Relaxed structures from a DFT study of the reaction O-TaCl4* + GeH4 → O-TaHCl3* + GeH3Cl (ligand swap with a co-reactant; following O-H* + TaCl5 → O-TaCl4* + HCl; the grafted Ta is bonded to one O and one OH of the surface) on α-cristobalite SiO2(101) with 4.9 single silanols per nm²

They can include metastable forms and reference structures, such as a clean host or a free molecule. Learned potentials proposed many of the starting structures, and made any amorphous part.

A slab (Cl4GeH19O64Si32Ta), relaxed in r2SCAN+rVV10 with the first 40 atoms held:
121
Lattice="12.8567 0 0 -2.0524 12.6918 0 0 0 27.5" pbc="T T F"
H 7.08 2.814 6
H 3.353 5.987 6
H -0.375 9.16 6
H 8.755 12.333 6
H 1.73 0.184 6.474
H 10.859 3.357 6.474
H 7.132 6.53 6.474
H 3.405 9.703 6.474
O 5.86 1.102 7.332
O 2.133 4.275 7.332
O 11.262 7.448 7.332
O 7.535 10.621 7.332
Si 6.589 2.542 7.355
Si 2.862 5.715 7.355
Si -0.866 8.888 7.355
Si 8.264 12.061 7.355
Si 2.254 0.295 7.843
O 9.267 0.518 7.773
Si 11.383 3.467 7.843
O 5.539 3.691 7.773
Si 7.656 6.64 7.843
O 1.812 6.864 7.773
Si 3.929 9.813 7.843
O 10.941 10.037 7.773
O 0 2.816 7.898
O 9.129 5.989 7.898
O 5.402 9.162 7.898
O 1.675 12.335 7.898
Si 5.232 0.017 8.345
O 2.383 1.84 8.29
Si 1.505 3.19 8.345
O 11.512 5.013 8.29
Si 10.634 6.363 8.345
O 7.785 8.186 8.29
Si 6.907 9.536 8.345
O 4.058 11.358 8.29
O 7.806 2.577 8.414
O 4.078 5.75 8.414
O 0.351 8.923 8.414
O 9.481 12.096 8.414
Si 1.652 8.063 8.85
Si 9.104 1.716 8.86
O 10.405 2.673 8.866
Si 5.378 4.893 8.857
O 6.681 5.847 8.862
O 2.949 9.026 8.862
Si 10.783 11.238 8.856
O -0.776 12.198 8.861
O 5.213 0.676 9.821
O 1.498 3.85 9.81
O 10.619 6.993 9.833
O 6.962 10.214 9.799
O 1.486 7.461 10.339
O 8.905 1.134 10.361
O 5.188 4.345 10.367
O 10.636 10.664 10.363
O 5.471 8.533 11.142
O -0.008 2.244 11.246
Si 0.795 3.652 11.242
Si 6.249 9.95 11.208
Si 4.532 0.499 11.269
O 9.186 5.365 11.32
Si 9.961 6.789 11.291
O 1.627 11.814 11.278
O 5.197 11.141 11.503
O 3.583 1.747 11.629
O -0.204 4.881 11.555
O 8.954 8.015 11.615
Si 9.346 1.335 11.912
Si 5.641 4.588 11.907
Si 1.936 7.745 11.87
Si 11.058 10.928 11.908
O 2.023 9.336 12.122
O 10.829 0.769 12.184
O 7.094 3.957 12.184
O 3.418 7.188 12.179
O -1.697 12.505 12.223
O 9.423 2.899 12.285
O 5.783 6.159 12.256
Si 4.976 7.548 12.341
O -0.338 10.34 12.27
O 5.723 0.434 12.366
Si 12.374 1.183 12.388
O 1.957 3.701 12.358
Si 8.646 4.307 12.437
O 11.135 6.852 12.405
O 7.381 10.001 12.356
Si 1.225 10.705 12.387
Si -0.397 5.983 12.733
Si 8.71 9.158 12.741
Si 4.959 12.224 12.673
O 8.3 0.488 12.841
Si 3.282 2.872 12.766
O 0.88 6.975 12.819
O 9.978 10.156 12.835
O 4.556 3.863 12.864
O 5.298 8.334 13.739
O -0.222 1.851 13.847
O 1.689 11.3 13.838
O 8.872 4.935 13.915
H 4.95 10.388 14.01
O 4.56 11.287 14.012
O -0.718 5.248 14.148
H 6.192 8.225 14.1
H 0.693 1.829 14.167
O 2.843 2.21 14.176
H 9.781 4.97 14.239
O 8.306 8.503 14.171
H -0.308 4.395 14.325
H 8.904 7.889 14.61
H -0.603 8.716 14.636
H 3.513 1.737 14.696
Cl 2.656 8.906 15.262
Cl 5.268 0.843 15.484
Ta 2.705 11.218 15.455
H 10.47 7.359 15.68
Ge -1.342 8.451 15.934
H 10.791 9.706 16.392
Cl 0.944 11.422 16.864
H -0.39 7.953 17.005
Cl 4.39 10.921 17.04

A slab (Cl4GeH19O64Si32Ta), relaxed in r2SCAN+rVV10 with the first 40 atoms held:
121
Lattice="12.8567 0 0 -2.0524 12.6918 0 0 0 27.5" pbc="T T F"
H 7.08 2.814 6
H 3.353 5.987 6
H -0.375 9.16 6
H 8.755 12.333 6
H 1.73 0.184 6.474
H 10.859 3.357 6.474
H 7.132 6.53 6.474
H 3.405 9.703 6.474
O 5.86 1.102 7.332
O 2.133 4.275 7.332
O 11.262 7.448 7.332
O 7.535 10.621 7.332
Si 6.589 2.542 7.355
Si 2.862 5.715 7.355
Si -0.866 8.888 7.355
Si 8.264 12.061 7.355
Si 2.254 0.295 7.843
O 9.267 0.518 7.773
Si 11.383 3.467 7.843
O 5.539 3.691 7.773
Si 7.656 6.64 7.843
O 1.812 6.864 7.773
Si 3.929 9.813 7.843
O 10.941 10.037 7.773
O 0 2.816 7.898
O 9.129 5.989 7.898
O 5.402 9.162 7.898
O 1.675 12.335 7.898
Si 5.232 0.017 8.345
O 2.383 1.84 8.29
Si 1.505 3.19 8.345
O 11.512 5.013 8.29
Si 10.634 6.363 8.345
O 7.785 8.186 8.29
Si 6.907 9.536 8.345
O 4.058 11.358 8.29
O 7.806 2.577 8.414
O 4.078 5.75 8.414
O 0.351 8.923 8.414
O 9.481 12.096 8.414
Si 5.376 4.89 8.85
Si 1.652 8.063 8.848
Si 9.105 1.718 8.855
O 10.407 2.673 8.864
O 6.678 5.846 8.864
O 2.949 9.026 8.863
Si 10.786 11.238 8.856
O -0.775 12.201 8.86
O 5.227 0.681 9.818
O 1.503 3.863 9.805
O 10.61 7.004 9.828
O 6.939 10.189 9.817
O 5.172 4.285 10.333
O 1.481 7.456 10.334
O 8.912 1.14 10.356
O 10.672 10.661 10.364
Si 0.814 3.675 11.245
Si 4.547 0.506 11.264
O 0.02 2.264 11.255
O 9.184 5.407 11.344
Si 9.963 6.828 11.298
O 5.475 8.558 11.255
Si 6.271 9.962 11.261
O 1.675 11.802 11.279
O 5.232 11.179 11.544
O 3.574 1.735 11.617
O -0.183 4.899 11.567
O 8.967 8.06 11.625
Si 9.396 1.374 11.887
Si 5.667 4.538 11.855
Si 1.954 7.718 11.86
Si -1.756 10.941 11.907
O 10.863 0.767 12.145
O 7.12 3.892 12.099
O 5.816 6.114 12.144
O 3.422 7.116 12.149
O 2.071 9.312 12.114
O 9.495 2.938 12.244
O -1.643 12.523 12.198
O 1.991 3.724 12.348
O -0.292 10.352 12.287
O 5.732 0.465 12.372
Si 12.405 1.185 12.377
Si 8.648 4.308 12.416
O 11.155 6.882 12.39
Si 4.983 7.473 12.357
O 7.416 10.025 12.393
Si 1.277 10.681 12.371
Si 3.301 2.874 12.75
Si -0.394 6.003 12.742
Si 5.004 12.306 12.666
O 8.341 0.565 12.841
O 4.597 3.835 12.847
O 0.892 6.988 12.829
Si 8.759 9.188 12.784
O 10.018 10.2 12.84
O 5.361 8.064 13.822
O 1.79 11.271 13.828
O -0.233 1.826 13.852
O 8.753 4.884 13.922
O 4.641 11.489 14.093
H 0.666 1.801 14.208
O 2.868 2.215 14.164
O -0.73 5.287 14.157
H 9.623 5.119 14.264
O 8.591 8.548 14.254
H -0.285 4.466 14.389
H 7.755 8.105 14.436
H 4.646 8.208 14.458
H 5.393 11.171 14.614
H 3.536 1.75 14.693
Cl 2.715 8.857 15.251
Ta 2.753 11.218 15.449
Cl 5.153 0.846 15.682
H 0.949 3.802 16.254
H 1.185 1.343 16.51
Cl 4.535 10.865 16.947
Cl 1.02 11.252 16.895
Ge 1.482 2.691 17.152
H 2.983 2.86 17.317
H 0.796 2.769 18.506

A slab (Cl4GeH19O64Si32Ta), relaxed in r2SCAN+rVV10 with the first 40 atoms held:
121
Lattice="12.8567 0 0 -2.0524 12.6918 0 0 0 27.5" pbc="T T F"
H 7.08 2.814 6
H 3.353 5.987 6
H -0.375 9.16 6
H 8.755 12.333 6
H 1.73 0.184 6.474
H 10.859 3.357 6.474
H 7.132 6.53 6.474
H 3.405 9.703 6.474
O 5.86 1.102 7.332
O 2.133 4.275 7.332
O 11.262 7.448 7.332
O 7.535 10.621 7.332
Si 6.589 2.542 7.355
Si 2.862 5.715 7.355
Si -0.866 8.888 7.355
Si 8.264 12.061 7.355
Si 2.254 0.295 7.843
O 9.267 0.518 7.773
Si 11.383 3.467 7.843
O 5.539 3.691 7.773
Si 7.656 6.64 7.843
O 1.812 6.864 7.773
Si 3.929 9.813 7.843
O 10.941 10.037 7.773
O 0 2.816 7.898
O 9.129 5.989 7.898
O 5.402 9.162 7.898
O 1.675 12.335 7.898
Si 5.232 0.017 8.345
O 2.383 1.84 8.29
Si 1.505 3.19 8.345
O 11.512 5.013 8.29
Si 10.634 6.363 8.345
O 7.785 8.186 8.29
Si 6.907 9.536 8.345
O 4.058 11.358 8.29
O 7.806 2.577 8.414
O 4.078 5.75 8.414
O 0.351 8.923 8.414
O 9.481 12.096 8.414
Si 1.648 8.063 8.846
Si 9.104 1.717 8.861
O 10.407 2.672 8.865
Si 5.376 4.893 8.856
O 6.681 5.846 8.864
O 2.951 9.02 8.865
Si 10.786 11.239 8.855
O -0.775 12.201 8.86
O 5.219 0.671 9.823
O 1.511 3.853 9.809
O 10.622 6.994 9.83
O 6.98 10.178 9.819
O 1.429 7.461 10.325
O 8.906 1.149 10.368
O 5.171 4.349 10.365
O 10.659 10.663 10.36
O 0.02 2.218 11.224
Si 0.813 3.63 11.239
O 5.508 8.494 11.184
Si 6.301 9.904 11.246
Si 4.557 0.46 11.275
O 9.206 5.338 11.301
Si 9.971 6.77 11.289
O 1.688 11.754 11.276
O 5.251 11.104 11.531
O -0.195 4.844 11.566
O 8.957 7.982 11.63
O 3.584 1.683 11.655
Si 1.916 7.693 11.849
Si 9.367 1.337 11.915
Si 5.639 4.562 11.904
Si 11.087 10.922 11.905
O 7.1 3.932 12.135
O 3.394 7.079 12.061
O 2.048 9.275 12.15
O 10.851 0.762 12.159
O -1.661 12.499 12.226
O 9.437 2.895 12.321
O 5.765 6.124 12.303
Si 4.927 7.5 12.322
O -0.308 10.326 12.264
O 5.758 0.407 12.361
Si 12.397 1.17 12.373
O 1.98 3.667 12.352
Si 8.643 4.3 12.421
O 11.148 6.819 12.395
O 7.411 9.926 12.414
Si 1.26 10.656 12.385
Si -0.399 5.943 12.745
Si 5 12.209 12.675
O 8.333 0.48 12.846
Si 3.292 2.829 12.772
O 0.884 6.93 12.826
Si 8.777 9.116 12.785
O 9.997 10.171 12.82
O 4.577 3.807 12.863
O 5.148 8.323 13.716
O -0.216 1.857 13.828
O 1.738 11.261 13.836
O 8.796 4.97 13.891
O 4.598 11.294 14.029
H 5.044 10.425 14.054
H 0.689 1.819 14.169
O 2.85 2.191 14.194
H 9.688 5.062 14.247
O -0.72 5.206 14.156
H -0.369 4.32 14.3
O 8.693 8.467 14.259
H 8.246 7.624 14.37
H 4.553 8.127 14.453
H 3.52 1.729 14.722
H -0.913 8.471 14.668
Cl 2.589 8.87 15.324
Cl 5.308 0.836 15.497
Ta 2.734 11.23 15.455
Ge 11.44 8.312 16.095
H 10.532 7.096 16.191
H 10.682 9.564 16.505
Cl 0.984 11.459 16.861
H -0.221 8.121 17.021
Cl 4.427 10.858 17.01

A slab (Cl4GeH19O64Si32Ta), relaxed in r2SCAN+rVV10 with the first 40 atoms held:
121
Lattice="12.8567 0 0 -2.0524 12.6918 0 0 0 27.5" pbc="T T F"
H 7.08 2.814 6
H 3.353 5.987 6
H -0.375 9.16 6
H 8.755 12.333 6
H 1.73 0.184 6.474
H 10.859 3.357 6.474
H 7.132 6.53 6.474
H 3.405 9.703 6.474
O 5.86 1.102 7.332
O 2.133 4.275 7.332
O 11.262 7.448 7.332
O 7.535 10.621 7.332
Si 6.589 2.542 7.355
Si 2.862 5.715 7.355
Si -0.866 8.888 7.355
Si 8.264 12.061 7.355
Si 2.254 0.294 7.843
O 9.266 0.518 7.774
Si 11.383 3.467 7.843
O 5.539 3.691 7.774
Si 7.656 6.64 7.843
O 1.812 6.864 7.774
Si 3.929 9.813 7.843
O 10.942 10.037 7.774
O 0 2.816 7.898
O 9.129 5.989 7.898
O 5.402 9.162 7.898
O 1.675 12.335 7.898
Si 5.232 0.017 8.345
O 2.383 1.84 8.29
Si 1.505 3.19 8.345
O 11.512 5.013 8.29
Si 10.634 6.363 8.345
O 7.785 8.186 8.29
Si 6.907 9.536 8.345
O 4.058 11.358 8.29
O 7.806 2.577 8.414
O 4.078 5.75 8.414
O 0.351 8.923 8.414
O 9.48 12.096 8.414
Si 1.652 8.062 8.847
Si 9.105 1.719 8.857
O 10.407 2.674 8.865
Si 5.375 4.889 8.851
O 6.678 5.845 8.864
O 2.949 9.026 8.863
Si 10.786 11.238 8.855
O -0.776 12.202 8.86
O 5.226 0.683 9.818
O 1.505 3.864 9.805
O 10.609 7.002 9.829
O 6.94 10.188 9.817
O 5.165 4.287 10.334
O 1.483 7.453 10.332
O 8.921 1.145 10.362
O 10.67 10.657 10.361
Si 0.816 3.675 11.245
Si 4.548 0.505 11.264
O 0.019 2.266 11.254
O 9.183 5.404 11.346
Si 9.964 6.824 11.3
O 5.482 8.552 11.255
Si 6.273 9.96 11.262
O 1.677 11.8 11.276
O 5.233 11.174 11.548
O 3.573 1.73 11.626
O -0.181 4.9 11.568
O 8.97 8.057 11.629
Si 9.399 1.376 11.896
Si 5.664 4.534 11.856
Si 1.959 7.717 11.856
Si -1.753 10.94 11.9
O 7.117 3.885 12.088
O 5.817 6.109 12.149
O 3.426 7.114 12.148
O 2.076 9.311 12.106
O 10.868 0.775 12.164
O -1.639 12.523 12.185
O 9.492 2.94 12.258
O 1.991 3.722 12.349
O -0.29 10.348 12.276
O 5.734 0.463 12.371
Si 12.414 1.186 12.379
Si 8.641 4.309 12.418
O 11.155 6.874 12.392
Si 4.987 7.47 12.359
O 7.419 10.022 12.395
Si 1.279 10.677 12.365
Si -0.388 6.005 12.742
Si 5.004 12.303 12.669
O 8.342 0.561 12.844
Si 3.299 2.871 12.756
O 0.896 6.989 12.826
Si 8.765 9.191 12.782
O 10.021 10.204 12.837
O 4.597 3.829 12.852
O 5.364 8.067 13.821
O 1.785 11.262 13.825
O -0.196 1.82 13.854
O 8.725 4.894 13.921
O 4.637 11.491 14.096
H 0.718 1.816 14.172
O 2.854 2.219 14.17
O -0.708 5.289 14.162
H 9.585 5.139 14.279
O 8.61 8.555 14.257
H -0.272 4.46 14.376
H 7.781 8.103 14.45
H 4.652 8.197 14.464
H 5.386 11.185 14.628
H 3.513 1.757 14.711
H -0.982 8.534 14.671
Cl 2.701 8.838 15.235
Ta 2.742 11.195 15.449
Cl 5.129 0.825 15.7
H 10.506 7.039 16.122
Ge 11.457 8.223 16.1
H 10.773 9.441 16.703
H -0.159 7.89 16.918
Cl 4.529 10.838 16.94
Cl 1.004 11.211 16.886

A slab (Cl4H15O64Si32Ta), relaxed in r2SCAN+rVV10 with the first 40 atoms held:
116
Lattice="12.8567 0 0 -2.0524 12.6918 0 0 0 27.5" pbc="T T F"
H 7.08 2.814 6
H 3.353 5.987 6
H -0.375 9.16 6
H 8.755 12.333 6
H 1.73 0.184 6.474
H 10.859 3.357 6.474
H 7.132 6.53 6.474
H 3.405 9.703 6.474
O 5.86 1.102 7.332
O 2.133 4.275 7.332
O 11.262 7.448 7.332
O 7.535 10.621 7.332
Si 6.589 2.542 7.355
Si 2.862 5.715 7.355
Si -0.866 8.888 7.355
Si 8.264 12.061 7.355
Si 2.254 0.294 7.843
O 9.266 0.518 7.774
Si 11.383 3.467 7.843
O 5.539 3.691 7.774
Si 7.656 6.64 7.843
O 1.812 6.864 7.774
Si 3.929 9.813 7.843
O 10.942 10.037 7.774
O 0 2.816 7.898
O 9.129 5.989 7.898
O 5.402 9.162 7.898
O 1.675 12.335 7.898
Si 5.232 0.017 8.345
O 2.383 1.84 8.29
Si 1.505 3.19 8.345
O 11.512 5.013 8.29
Si 10.634 6.363 8.345
O 7.785 8.186 8.29
Si 6.907 9.536 8.345
O 4.058 11.358 8.29
O 7.806 2.577 8.414
O 4.078 5.75 8.414
O 0.351 8.923 8.414
O 9.48 12.096 8.414
Si 1.648 8.063 8.848
Si 10.778 11.239 8.846
Si 9.108 1.719 8.852
O 10.408 2.676 8.863
Si 5.377 4.893 8.855
O 6.68 5.847 8.864
O 2.95 9.021 8.866
O -0.772 12.19 8.865
O 5.247 0.624 9.847
O 1.536 3.846 9.815
O 10.642 7.009 9.824
O 6.945 10.168 9.825
O 1.438 7.471 10.335
O 10.562 10.664 10.336
O 8.94 1.136 10.35
O 5.185 4.333 10.359
O 0.13 2.154 11.228
Si 4.637 0.419 11.324
Si 0.88 3.587 11.259
O 9.231 5.36 11.287
Si 10.006 6.78 11.289
O 5.468 8.533 11.262
Si 6.294 9.926 11.275
O 1.778 11.705 11.365
O -0.156 4.772 11.609
O 8.995 7.985 11.646
O 5.284 11.149 11.593
O 3.635 1.634 11.672
Si 9.451 1.365 11.872
Si 5.699 4.541 11.884
Si 1.957 7.646 11.856
Si 11.084 10.862 11.852
O 3.431 7.026 12.036
O -0.311 10.189 12.013
O 10.922 0.744 12.109
O 7.161 3.897 12.082
O 9.56 2.93 12.232
O 2.086 9.219 12.232
O -1.597 12.423 12.229
O 5.822 6.102 12.276
Si 1.215 10.564 12.349
O 5.817 0.416 12.433
Si 12.471 1.107 12.36
O 2.051 3.623 12.371
Si 8.697 4.289 12.385
O 11.198 6.798 12.381
Si 4.955 7.458 12.366
O 7.445 9.933 12.403
O 8.407 0.591 12.838
Si 3.375 2.795 12.775
Si -0.368 5.904 12.753
O 0.927 6.875 12.833
Si 8.788 9.113 12.799
O 10.048 10.126 12.838
Si 5.109 12.259 12.751
O 4.655 3.774 12.857
O -0.164 1.774 13.829
O 8.816 4.898 13.88
O 5.173 8.057 13.859
O 1.335 11.09 13.897
H 4.976 8.986 14.029
O 4.955 11.401 14.129
H 0.74 1.751 14.173
O 2.98 2.158 14.218
H 9.696 5.097 14.219
O -0.712 5.204 14.177
H -0.376 4.316 14.336
O 8.667 8.482 14.278
H 7.897 7.939 14.468
H 3.631 1.634 14.698
H 4.922 11.872 14.964
Cl 2.042 8.787 15.599
Cl -1.066 11.109 15.621
Ta 1.18 10.877 15.766
Cl 4.601 0.031 16.077
Cl 1.057 10.659 18.083

A slab (Cl4H15O64Si32Ta), relaxed in r2SCAN+rVV10 with the first 40 atoms held:
116
Lattice="12.8567 0 0 -2.0524 12.6918 0 0 0 27.5" pbc="T T F"
H 7.08 2.814 6
H 3.353 5.987 6
H -0.375 9.16 6
H 8.755 12.333 6
H 1.73 0.184 6.474
H 10.859 3.357 6.474
H 7.132 6.53 6.474
H 3.405 9.703 6.474
O 5.86 1.102 7.332
O 2.133 4.275 7.332
O 11.262 7.448 7.332
O 7.535 10.621 7.332
Si 6.589 2.542 7.355
Si 2.862 5.715 7.355
Si -0.866 8.888 7.355
Si 8.264 12.061 7.355
Si 2.254 0.294 7.843
O 9.266 0.518 7.774
Si 11.383 3.467 7.843
O 5.539 3.691 7.774
Si 7.656 6.64 7.843
O 1.812 6.864 7.774
Si 3.929 9.813 7.843
O 10.942 10.037 7.774
O 0 2.816 7.898
O 9.129 5.989 7.898
O 5.402 9.162 7.898
O 1.675 12.335 7.898
Si 5.232 0.017 8.345
O 2.383 1.84 8.29
Si 1.505 3.19 8.345
O 11.512 5.013 8.29
Si 10.634 6.363 8.345
O 7.785 8.186 8.29
Si 6.907 9.536 8.345
O 4.058 11.358 8.29
O 7.806 2.577 8.414
O 4.078 5.75 8.414
O 0.351 8.923 8.414
O 9.48 12.096 8.414
Si 1.652 8.062 8.848
Si 9.105 1.719 8.856
O 10.407 2.674 8.865
Si 5.375 4.889 8.85
O 6.678 5.845 8.864
O 2.949 9.026 8.863
Si 10.786 11.238 8.856
O -0.776 12.202 8.86
O 5.225 0.684 9.818
O 1.504 3.864 9.804
O 10.611 7.003 9.829
O 6.94 10.188 9.817
O 5.164 4.287 10.334
O 1.482 7.455 10.333
O 8.921 1.143 10.36
O 10.672 10.657 10.362
Si 0.814 3.678 11.244
Si 4.547 0.506 11.264
O 0.019 2.268 11.255
O 9.184 5.408 11.348
Si 9.964 6.828 11.299
O 5.48 8.554 11.256
Si 6.273 9.96 11.262
O 1.677 11.801 11.276
O 5.233 11.176 11.546
O 3.571 1.731 11.626
O -0.181 4.904 11.565
O 8.969 8.061 11.623
Si 9.399 1.378 11.894
Si 5.663 4.535 11.855
Si 1.955 7.719 11.859
Si -1.754 10.94 11.903
O 7.116 3.887 12.086
O 5.814 6.11 12.149
O 3.423 7.116 12.149
O 2.074 9.313 12.11
O 10.867 0.777 12.164
O -1.641 12.523 12.185
O 9.492 2.942 12.252
O 1.991 3.726 12.348
O -0.29 10.352 12.283
O 5.734 0.464 12.369
Si 12.414 1.187 12.379
Si 8.64 4.31 12.416
O 11.155 6.883 12.392
Si 4.984 7.472 12.359
O 7.418 10.024 12.395
Si 1.279 10.681 12.368
Si -0.393 6.007 12.741
Si 5.005 12.305 12.666
O 8.342 0.564 12.842
Si 3.297 2.873 12.755
O 0.892 6.992 12.829
Si 8.763 9.188 12.783
O 10.021 10.201 12.838
O 4.597 3.83 12.851
O 5.361 8.068 13.822
O 1.79 11.27 13.825
O -0.197 1.821 13.854
O 8.725 4.888 13.921
O 4.641 11.493 14.094
H 0.719 1.82 14.171
O 2.85 2.222 14.17
O -0.723 5.286 14.156
H 9.587 5.132 14.275
O 8.6 8.543 14.252
H -0.29 4.455 14.369
H 7.764 8.104 14.439
H 4.649 8.2 14.463
H 5.392 11.184 14.621
H 3.511 1.763 14.711
Cl 2.709 8.855 15.247
Ta 2.752 11.215 15.447
Cl 5.146 0.845 15.68
Cl 4.537 10.86 16.941
Cl 1.019 11.25 16.891

A slab (Cl3H16O64Si32Ta), relaxed in r2SCAN+rVV10 with the first 40 atoms held:
116
Lattice="12.8567 0 0 -2.0524 12.6918 0 0 0 27.5" pbc="T T F"
H 7.08 2.814 6
H 3.353 5.987 6
H -0.375 9.16 6
H 8.755 12.333 6
H 1.73 0.184 6.474
H 10.859 3.357 6.474
H 7.132 6.53 6.474
H 3.405 9.703 6.474
O 5.86 1.102 7.332
O 2.133 4.275 7.332
O 11.262 7.448 7.332
O 7.535 10.621 7.332
Si 6.589 2.542 7.355
Si 2.862 5.715 7.355
Si -0.866 8.888 7.355
Si 8.264 12.061 7.355
Si 2.254 0.295 7.843
O 9.267 0.518 7.773
Si 11.383 3.467 7.843
O 5.539 3.691 7.773
Si 7.656 6.64 7.843
O 1.812 6.864 7.773
Si 3.929 9.813 7.843
O 10.941 10.037 7.773
O 0 2.816 7.898
O 9.129 5.989 7.898
O 5.402 9.162 7.898
O 1.675 12.335 7.898
Si 5.232 0.017 8.345
O 2.383 1.84 8.29
Si 1.505 3.19 8.345
O 11.512 5.013 8.29
Si 10.634 6.363 8.345
O 7.785 8.186 8.29
Si 6.907 9.536 8.345
O 4.058 11.358 8.29
O 7.806 2.577 8.414
O 4.078 5.75 8.414
O 0.351 8.923 8.414
O 9.481 12.096 8.414
Si 1.647 8.062 8.846
Si 9.105 1.718 8.859
O 10.407 2.673 8.865
Si 5.377 4.893 8.852
O 6.681 5.847 8.863
O 2.95 9.019 8.866
Si 10.784 11.239 8.852
O -0.773 12.198 8.862
O 5.216 0.672 9.817
O 1.535 3.844 9.814
O 10.641 6.996 9.828
O 6.942 10.184 9.824
O 1.424 7.461 10.327
O 8.919 1.144 10.365
O 5.181 4.328 10.353
O 10.639 10.664 10.354
O 0.092 2.17 11.221
O 5.529 8.477 11.201
Si 4.598 0.444 11.283
Si 0.86 3.595 11.252
O 9.25 5.322 11.291
Si 10.008 6.755 11.292
Si 6.311 9.894 11.277
O 1.794 11.703 11.32
O -0.17 4.789 11.586
O 8.988 7.956 11.644
O 5.264 11.075 11.649
O 3.584 1.632 11.674
Si 1.944 7.643 11.846
Si 9.419 1.333 11.9
Si 5.681 4.531 11.881
Si -1.74 10.886 11.888
O 3.421 7.015 12.013
O 10.9 0.74 12.118
O 7.146 3.898 12.087
O 2.09 9.21 12.211
O -0.269 10.27 12.164
O -1.615 12.455 12.25
O 5.833 0.48 12.326
O 9.504 2.89 12.303
O 5.806 6.091 12.281
Si 4.945 7.454 12.312
Si 12.445 1.13 12.366
O 2.022 3.634 12.373
Si 8.681 4.278 12.401
O 11.194 6.797 12.39
O 7.46 9.91 12.406
Si 1.29 10.595 12.388
Si 5.037 12.259 12.718
Si 3.341 2.799 12.781
O 4.631 3.767 12.844
Si -0.37 5.899 12.752
O 0.926 6.871 12.834
Si 8.813 9.094 12.794
O 10.055 10.126 12.827
O 8.399 0.494 12.857
O 5.141 8.248 13.717
O -0.196 1.825 13.824
O 8.802 4.938 13.877
O 1.654 11.15 13.878
O 4.577 11.518 14.148
H 0.695 1.764 14.196
O 2.96 2.177 14.23
H 9.688 5.056 14.241
O -0.707 5.173 14.164
H -0.386 4.274 14.297
O 8.718 8.455 14.271
H 5.008 10.664 14.312
H 8.158 7.686 14.4
H 4.55 8.086 14.461
H 4.927 0.487 14.695
H 3.626 1.612 14.651
Ta 2.588 11.62 15.459
Cl 3.3 9.42 15.925
Cl 0.694 12.112 16.581
Cl 3.987 12.53 17.069

A slab (Cl3H16O64Si32Ta), relaxed in r2SCAN+rVV10 with the first 40 atoms held:
116
Lattice="12.8567 0 0 -2.0524 12.6918 0 0 0 27.5" pbc="T T F"
H 7.08 2.814 6
H 3.353 5.987 6
H -0.375 9.16 6
H 8.755 12.333 6
H 1.73 0.184 6.474
H 10.859 3.357 6.474
H 7.132 6.53 6.474
H 3.405 9.703 6.474
O 5.86 1.102 7.332
O 2.133 4.275 7.332
O 11.262 7.448 7.332
O 7.535 10.621 7.332
Si 6.589 2.542 7.355
Si 2.862 5.715 7.355
Si -0.866 8.888 7.355
Si 8.264 12.061 7.355
Si 2.254 0.294 7.843
O 9.266 0.518 7.774
Si 11.383 3.467 7.843
O 5.539 3.691 7.774
Si 7.656 6.64 7.843
O 1.812 6.864 7.774
Si 3.929 9.813 7.843
O 10.942 10.037 7.774
O 0 2.816 7.898
O 9.129 5.989 7.898
O 5.402 9.162 7.898
O 1.675 12.335 7.898
Si 5.232 0.017 8.345
O 2.383 1.84 8.29
Si 1.505 3.19 8.345
O 11.512 5.013 8.29
Si 10.634 6.363 8.345
O 7.785 8.186 8.29
Si 6.907 9.536 8.345
O 4.058 11.358 8.29
O 7.806 2.577 8.414
O 4.078 5.75 8.414
O 0.351 8.923 8.414
O 9.48 12.096 8.414
Si 9.106 1.719 8.85
Si 10.775 11.24 8.845
O 10.408 2.673 8.864
Si 5.379 4.894 8.851
O 6.68 5.849 8.863
Si 1.649 8.063 8.851
O 2.95 9.023 8.866
O -0.77 12.185 8.867
O 5.253 0.62 9.846
O 1.553 3.82 9.829
O 10.654 7.012 9.822
O 6.941 10.174 9.823
O 8.914 1.133 10.341
O 5.199 4.322 10.35
O 1.449 7.483 10.346
O 10.531 10.674 10.335
Si 4.659 0.411 11.328
O 0.157 2.121 11.251
Si 0.923 3.547 11.285
O 9.282 5.331 11.277
Si 10.039 6.76 11.292
O 5.493 8.533 11.271
Si 6.316 9.927 11.285
O 1.82 11.683 11.377
O -0.11 4.735 11.636
O 5.304 11.141 11.63
O 3.646 1.614 11.675
O 9.016 7.948 11.666
Si 9.47 1.342 11.849
Si 11.086 10.834 11.841
Si 5.743 4.534 11.862
Si 1.98 7.631 11.867
O -0.3 10.159 11.915
O 10.935 0.688 12.014
O 7.204 3.881 12.048
O 3.461 7.024 12.028
O 9.606 2.903 12.22
O 5.867 6.096 12.246
O 2.093 9.201 12.28
Si 1.204 10.536 12.314
O -1.586 12.383 12.271
O 5.846 0.428 12.426
Si 12.467 1.064 12.353
O 2.091 3.568 12.403
Si 8.74 4.261 12.37
O 11.24 6.775 12.374
Si 4.989 7.443 12.362
O 7.488 9.929 12.389
O 8.441 0.588 12.844
Si 3.442 2.774 12.793
O 4.707 3.775 12.844
Si -0.334 5.877 12.765
O 0.964 6.846 12.843
Si 8.809 9.087 12.808
O 10.093 10.072 12.848
Si 5.132 12.27 12.771
O -0.238 1.748 13.821
O 8.845 4.862 13.868
O 5.221 8.009 13.865
O 1.206 11.091 13.868
H 4.9 8.887 14.101
H 9.721 5.059 14.219
O -0.69 5.186 14.19
O 4.944 11.455 14.164
O 3.212 2.104 14.252
O 8.654 8.468 14.288
H 0.409 1.363 14.424
H -0.342 4.303 14.355
H 7.843 7.987 14.481
H 3.908 2.168 14.91
H 4.953 11.922 15.003
Ta 1.399 11.314 15.675
Cl 2.881 9.59 16.039
Cl -0.527 12.529 16.089
Cl 4.867 0.226 16.568
H 0.443 10.199 16.584
